Relaxed structures from a DFT study of the etch step (*O)SiF3 + CF2(g) → SiF3-CF2-*O (CF2 inserting into the Si-O back bond; once the site has reacted with 1 HF) on α-quartz SiO2(0001) with 9.7 geminal silanols per nm²

They can include metastable forms and reference structures, such as a clean host or a free molecule. Learned potentials proposed many of the starting structures, and made any amorphous part.

A slab (CF5H27O82Si35), relaxed in r2SCAN+rVV10 with the first 56 atoms held:
150
Lattice="12.8783 0 0 -6.4392 11.153 0 0 0 25" pbc="T T F"
O 4.898 0.035 6
H 0.004 0.703 6.009
O 0.299 1.628 6
H 8.283 2.296 6.009
O 8.578 3.221 6
H 3.683 3.89 6.009
O 3.978 4.815 6
H -0.916 5.483 6.009
O -0.621 6.408 6
H 7.363 7.076 6.009
O 7.658 8.001 6
H 2.764 8.669 6.009
O 3.058 9.595 6
H -1.836 10.263 6.009
H 6.634 0.006 6.192
H 2.035 1.599 6.192
H 10.314 3.192 6.192
H 5.714 4.786 6.192
H 1.115 6.379 6.192
H -3.484 7.972 6.192
H 4.794 9.565 6.192
O 7.541 0.274 6.441
O 2.942 1.867 6.441
O -1.658 3.46 6.441
O 6.621 5.053 6.441
O 2.022 6.647 6.441
O -2.578 8.24 6.441
O 5.701 9.833 6.441
Si 4.106 0.968 7.098
Si -0.493 2.562 7.098
Si 7.786 4.155 7.098
Si 3.187 5.748 7.098
Si -1.413 7.341 7.098
Si 6.866 8.935 7.098
Si 2.267 10.528 7.098
O 9.677 0.513 7.697
O 5.077 2.107 7.697
O 0.478 3.7 7.697
O 8.757 5.293 7.697
O 4.157 6.887 7.697
O -0.442 8.48 7.697
O -5.042 10.073 7.697
O -0.869 1.538 8.291
O 7.41 3.131 8.291
O 2.81 4.724 8.291
O -1.789 6.317 8.291
O 6.49 7.911 8.291
O 1.891 9.504 8.291
O -2.709 11.097 8.291
Si 10.744 0.739 8.89
Si 6.144 2.333 8.89
Si 1.545 3.926 8.89
Si -3.054 5.519 8.89
Si 5.225 7.113 8.89
Si 0.625 8.706 8.89
Si -3.974 10.299 8.89
O 4.788 10.459 9.439
O 6.612 0.908 9.48
O 2.052 2.536 9.542
O 10.309 4.108 9.501
O 5.701 5.692 9.479
O 1.081 7.282 9.474
O -3.509 8.884 9.497
O 1.798 0.003 10.079
O 10.08 1.575 10.101
O 5.477 3.16 10.108
O 0.86 4.772 10.091
O 9.134 6.359 10.091
O 4.494 7.932 10.068
O -0.055 9.539 10.101
Si 4.443 9.435 10.64
Si 1.747 1.473 10.73
Si 10.05 3.069 10.715
Si 5.44 4.664 10.695
Si 0.835 6.264 10.7
Si -3.782 7.849 10.711
Si -0.105 11.035 10.693
O 2.968 9.709 11.233
O 0.282 1.701 11.35
O 4.877 0.105 11.364
O 8.588 3.275 11.373
O 3.989 4.858 11.379
O -0.581 6.481 11.444
O 7.658 8.085 11.407
O -1.693 3.297 11.844
O 6.59 4.909 11.8
O 2.012 6.533 11.776
O -2.606 8.081 11.801
O 5.52 9.633 11.807
O 7.43 0.134 11.852
O 2.858 1.642 11.916
Si 2.335 10.601 12.422
Si 4.179 0.969 12.524
Si -0.41 2.581 12.516
Si 7.875 4.216 12.478
Si 3.297 5.847 12.456
Si -1.343 7.401 12.536
Si 6.872 9.056 12.455
O -5.108 10.344 12.807
O 9.818 0.549 12.944
H -4.162 10.189 12.885
O 0.695 3.636 13.049
O 8.948 5.294 13.009
O 4.384 6.92 12.953
O -0.33 8.526 13.112
O 5.173 2.031 13.182
O 1.964 9.672 13.689
O -2.644 10.995 13.706
O -0.857 1.696 13.784
O 7.388 3.368 13.76
O 2.801 5.058 13.775
O -1.815 6.559 13.83
O 6.475 8.244 13.793
Si 10.738 0.83 14.262
Si 1.562 4.173 14.301
Si -2.983 5.535 14.31
Si 5.285 7.267 14.266
F -3.695 8.446 14.296
Si 0.731 8.84 14.297
Si 6.185 2.492 14.37
O -2.082 4.28 14.81
O 6.081 6.015 14.914
F 2.101 0.501 15.036
O 1.386 7.57 15.04
O 4.903 10.692 14.978
C -3.116 11.01 14.971
O 6.993 1.298 15.1
H 10.383 3.44 15.11
O 2.37 3.07 15.181
H -0.386 4.831 15.155
O 0.564 5.071 15.228
H 5.665 5.17 15.174
H 0.957 6.689 15.153
H 4.491 9.83 15.153
H 6.637 0.412 15.309
H 8.907 1.641 15.291
O 9.867 1.801 15.257
H 3.362 7.805 15.293
O 4.305 8.038 15.323
H 4.348 3.276 15.394
O 5.307 3.439 15.37
H 8.025 6.137 15.359
O 0.015 9.842 15.387
H 1.912 2.304 15.534
O 8.981 6.086 15.529
Si -3.471 9.244 15.617
F 4.152 0.595 15.784
H -0.394 9.43 16.152
F -2.259 8.666 16.434
F -4.729 9.24 16.533

A slab (CF5H27O82Si35), relaxed in r2SCAN+rVV10 with the first 56 atoms held:
150
Lattice="12.8783 0 0 -6.4392 11.153 0 0 0 25" pbc="T T F"
O 4.898 0.035 6
H 0.004 0.703 6.009
O 0.299 1.628 6
H 8.283 2.296 6.009
O 8.578 3.222 6
H 3.683 3.89 6.009
O 3.978 4.815 6
H -0.916 5.483 6.009
O -0.621 6.408 6
H 7.363 7.076 6.009
O 7.658 8.001 6
H 2.764 8.669 6.009
O 3.058 9.595 6
H -1.836 10.263 6.009
H 6.634 0.006 6.192
H 2.035 1.599 6.192
H 10.314 3.192 6.192
H 5.714 4.786 6.192
H 1.115 6.379 6.192
H -3.484 7.972 6.192
H 4.794 9.565 6.192
O 7.541 0.274 6.441
O 2.942 1.867 6.441
O -1.658 3.46 6.441
O 6.621 5.054 6.441
O 2.022 6.647 6.441
O -2.578 8.24 6.441
O 5.701 9.833 6.441
Si 4.106 0.968 7.098
Si -0.493 2.562 7.098
Si 7.786 4.155 7.098
Si 3.186 5.748 7.098
Si -1.413 7.342 7.098
Si 6.866 8.935 7.098
Si 2.267 10.528 7.098
O 9.677 0.514 7.697
O 5.077 2.107 7.697
O 0.478 3.7 7.697
O 8.757 5.293 7.697
O 4.157 6.887 7.697
O -0.442 8.48 7.697
O -5.042 10.073 7.697
O -0.869 1.538 8.291
O 7.41 3.131 8.291
O 2.81 4.724 8.291
O -1.789 6.317 8.291
O 6.49 7.911 8.291
O 1.891 9.504 8.291
O -2.709 11.097 8.291
Si 10.744 0.739 8.89
Si 6.144 2.333 8.89
Si 1.545 3.926 8.89
Si -3.054 5.519 8.89
Si 5.224 7.113 8.89
Si 0.625 8.706 8.89
Si -3.974 10.299 8.89
O 4.835 10.469 9.428
O 6.667 0.915 9.458
O 10.289 4.109 9.515
O 5.689 5.691 9.48
O 1.074 7.288 9.502
O -3.492 8.889 9.486
O 2.07 2.544 9.564
O 10.048 1.566 10.088
O 5.479 3.154 10.107
O 0.821 4.763 10.072
O 9.136 6.396 10.094
O 4.513 7.937 10.076
O -0.08 9.539 10.076
O -4.649 11.138 10.093
Si 4.452 9.449 10.613
Si -0.128 11.039 10.65
Si 1.751 1.464 10.729
Si 9.987 3.056 10.709
Si 5.417 4.657 10.693
Si 0.794 6.246 10.707
Si -3.726 7.889 10.733
O 2.968 9.759 11.143
O 4.827 0.172 11.203
O 0.258 1.663 11.308
O 3.948 4.821 11.34
O 8.53 3.285 11.358
O -0.613 6.468 11.457
O 7.753 8.27 11.484
O 6.552 4.931 11.808
O 1.952 6.447 11.809
O -2.548 8.121 11.8
O 5.528 9.642 11.801
O 7.356 0.06 11.87
O -1.764 3.242 11.854
O 2.791 1.548 11.985
Si 2.3 10.562 12.375
Si 4.182 0.89 12.489
Si -0.468 2.526 12.47
Si 7.833 4.222 12.488
Si 3.222 5.724 12.47
Si 6.779 8.967 12.547
Si -1.332 7.406 12.574
O 9.717 0.567 12.908
O 0.594 3.578 13.047
O 8.913 5.292 13.016
O 4.252 6.821 13.006
O 5.165 1.992 13.115
O -0.283 8.483 13.173
O -5.513 10.379 13.351
H -6.157 11.127 13.392
O 2.084 9.53 13.59
O -2.426 10.83 13.58
O -0.855 1.486 13.661
O 7.341 3.355 13.749
O 2.78 4.841 13.743
O -1.855 6.567 13.839
O 6.323 8.06 13.765
F -4.16 8.712 14.122
Si 10.669 0.75 14.213
Si 6.174 2.403 14.325
Si 1.532 3.99 14.302
Si -3.006 5.531 14.318
Si 5.144 7.117 14.327
Si 0.868 8.735 14.285
O -2.09 4.255 14.765
O 4.828 10.549 14.818
O 1.522 7.399 14.911
Si -4.67 10.085 14.907
C -2.863 10.667 14.855
O 7.053 1.216 14.978
O 5.943 5.872 14.955
O 2.276 2.78 15.068
H 10.372 3.446 15.12
H 1.053 6.557 15.108
H 4.386 9.735 15.119
H 6.794 0.3 15.209
H -0.351 4.747 15.21
H 5.564 5.015 15.229
H 8.917 1.614 15.27
O 9.888 1.724 15.257
O 0.611 4.928 15.271
F 1.165 0.393 15.4
H 1.809 1.986 15.372
H 4.335 3.044 15.421
O 5.281 3.265 15.386
H 8.082 6.283 15.432
H 3.279 7.703 15.376
O 4.226 7.944 15.389
F -2.148 9.611 15.416
O 0.401 9.759 15.471
F 3.944 0.6 15.613
O 8.997 6.013 15.575
H -0.43 9.563 15.914
F -5.264 9.301 16.146
